Relaxed structures from a DFT study of gaseous PdI2; name: palladium diiodide

They can include metastable forms and fragments. An ion may have rearranged or come apart. Learned potentials proposed many of the starting structures.

The neutral form of PdI2 (2 I and 1 Pd atoms, singlet), relaxed in ωB97X-D3(BJ):
3
pbc="F F F"
Pd 0.509 1.011 0.404
I -1.638 -0.143 0.634
I 1.129 -0.868 -1.038

The cation of PdI2 (2 I and 1 Pd atoms, charge +1, doublet), relaxed in ωB97X-D3(BJ):
3
pbc="F F F"
Pd 0.745 1.244 0.419
I -1.42 -0.236 0.509
I 0.675 -1.008 -0.928

The anion of PdI2 (2 I and 1 Pd atoms, charge -1, doublet), relaxed in ωB97X-D3(BJ):
3
pbc="F F F"
Pd 0 0 -0.001
I -2.061 0.753 1.41
I 2.061 -0.753 -1.41
